Relaxed crystal structures

NaNb2Se4 (Pnnm), relaxed in r2SCAN+rVV10:
{"group": "Pnnm", "cell": {"a": 14.927, "b": 6.043, "c": 3.515}, "sites": [["Na", "2a", 0, 0, 0], ["Nb", "4g", 0.2501, 0.0011, 0], ["Se", "4g", 0.1397, 0.3377, 0], ["Se", "4g", 0.3603, 0.3328, 0]]}

NaNb3Se6 (P6322), relaxed in r2SCAN+rVV10:
{"group": "P6_322", "cell": {"a": 6.041, "c": 14.948}, "sites": [["Na", "2c", "1/3", "2/3", 0.25], ["Nb", "2a", 0, 0, 0], ["Nb", "4f", "1/3", "2/3", 0.0005], ["Se", "12i", 0.3343, 0.0042, 0.1107]]}

KNb2Se4 (Pnnm), relaxed in r2SCAN+rVV10:
{"group": "Pnnm", "cell": {"a": 16.619, "b": 6.031, "c": 3.533}, "sites": [["K", "2a", 0, 0, 0], ["Nb", "4g", 0.2498, 0.0038, 0], ["Se", "4g", 0.151, 0.3406, 0], ["Se", "4g", 0.3488, 0.3361, 0]]}

NaNb3Se6 (P-62m), relaxed in r2SCAN+rVV10:
{"group": "P-62m", "cell": {"a": 6.029, "c": 7.62}, "sites": [["Na", "1b", 0, 0, 0.5], ["Nb", "1a", 0, 0, 0], ["Nb", "2c", "1/3", "2/3", 0], ["Se", "6i", 0.3358, 0, 0.218]]}

NaNb3Se6 (P-62m), relaxed in r2SCAN+rVV10:
{"group": "P-62m", "cell": {"a": 6.038, "c": 16.141}, "sites": [["Na", "2e", 0, 0, 0.2716], ["Nb", "3f", 0.6599, 0, 0], ["Nb", "3g", 0.667, 0, 0.5], ["Se", "2e", 0, 0, 0.0999], ["Se", "4h", "1/3", "2/3", 0.1043], ["Se", "6i", 0.3365, 0, 0.3979]]}

LiNb2Se4 (Pnnm), relaxed in r2SCAN+rVV10:
{"group": "Pnnm", "cell": {"a": 13.397, "b": 6.034, "c": 3.492}, "sites": [["Li", "2a", 0, 0, 0], ["Nb", "4g", 0.2502, -0.0025, 0], ["Se", "4g", 0.1266, 0.3337, 0], ["Se", "4g", 0.3736, 0.3284, 0]]}

NaNb3Se6 (P-62m), relaxed in r2SCAN:
{"group": "P-62m", "cell": {"a": 6.057, "c": 7.766}, "sites": [["Na", "1b", 0, 0, 0.5], ["Nb", "1a", 0, 0, 0], ["Nb", "2c", "1/3", "2/3", 0], ["Se", "6i", 0.335, 0, 0.2134]]}

NaNb3Se6 (P-62m), relaxed in r2SCAN+rVV10:
{"group": "P-62m", "cell": {"a": 6.037, "c": 7.583}, "sites": [["Na", "1b", 0, 0, 0.5], ["Nb", "3f", 0.6702, 0, 0], ["Se", "6i", 0.3369, 0, 0.2183]]}
